Relaxed structures: R-3m As(0001) on F-43m CdTe(110)

10 cells of As(0001) on 4 of CdTe(110), with [10-10] along [001]; the film is strained by +0.1% and −1.9% in the plane and +2.4% along its normal. The learned potential PET-MAD placed the film on the substrate, for up to three pairs of terminations. DFT then relaxed up to 6 Å on each side of the interface, with the rest of the substrate held and the rest of the film rigid, and the same atoms of each slab alone.

The strained slab of R-3m As(0001) alone (As80), relaxed in r2SCAN+rVV10:
80
Lattice="0 6.5269 0 -18.4609 0 0 0 0 25.92" pbc="T T F"
As -16.178 0.333 6.749
As -12.485 0.332 6.748
As -8.793 0.333 6.747
As -5.101 0.333 6.748
As -1.409 0.332 6.749
As -18.024 3.597 6.748
As -14.331 3.597 6.748
As -10.639 3.596 6.747
As -6.947 3.597 6.748
As -3.256 3.596 6.749
As -16.178 2.502 8.061
As -12.485 2.502 8.061
As -8.793 2.501 8.062
As -5.102 2.501 8.063
As -1.409 2.502 8.062
As -18.024 5.765 8.063
As -14.332 5.766 8.062
As -10.639 5.765 8.06
As -6.948 5.766 8.062
As -3.257 5.765 8.062
As -18.026 1.359 10.588
As -14.334 1.359 10.588
As -10.642 1.358 10.587
As -6.949 1.358 10.588
As -3.257 1.358 10.588
As -16.18 4.622 10.588
As -12.488 4.622 10.587
As -8.796 4.622 10.587
As -5.104 4.622 10.588
As -1.411 4.622 10.588
As -16.18 0.257 11.882
As -12.488 0.257 11.882
As -8.796 0.257 11.882
As -5.103 0.257 11.882
As -1.411 0.257 11.882
As -18.026 3.52 11.882
As -14.334 3.52 11.882
As -10.642 3.52 11.882
As -6.949 3.52 11.882
As -3.257 3.52 11.882
As -16.18 2.437 14.245
As -12.488 2.437 14.245
As -8.796 2.437 14.245
As -5.104 2.437 14.245
As -1.411 2.437 14.245
As -18.026 5.7 14.245
As -14.334 5.7 14.245
As -10.642 5.7 14.245
As -6.95 5.7 14.245
As -3.257 5.7 14.245
As -18.025 1.341 15.539
As -14.333 1.341 15.539
As -10.641 1.341 15.539
As -6.949 1.341 15.539
As -3.256 1.341 15.539
As -16.179 4.604 15.539
As -12.487 4.604 15.539
As -8.795 4.604 15.539
As -5.103 4.604 15.539
As -1.41 4.604 15.539
As -16.175 0.217 17.954
As -12.483 0.217 17.954
As -8.791 0.217 17.954
As -5.099 0.217 17.954
As -1.407 0.217 17.954
As -18.021 3.48 17.954
As -14.329 3.48 17.954
As -10.637 3.48 17.954
As -6.945 3.48 17.954
As -3.253 3.48 17.954
As -16.175 2.385 19.263
As -12.483 2.385 19.263
As -8.79 2.385 19.263
As -5.098 2.385 19.263
As -1.406 2.385 19.263
As -18.021 5.649 19.263
As -14.329 5.649 19.263
As -10.636 5.649 19.263
As -6.944 5.649 19.263
As -3.252 5.649 19.263
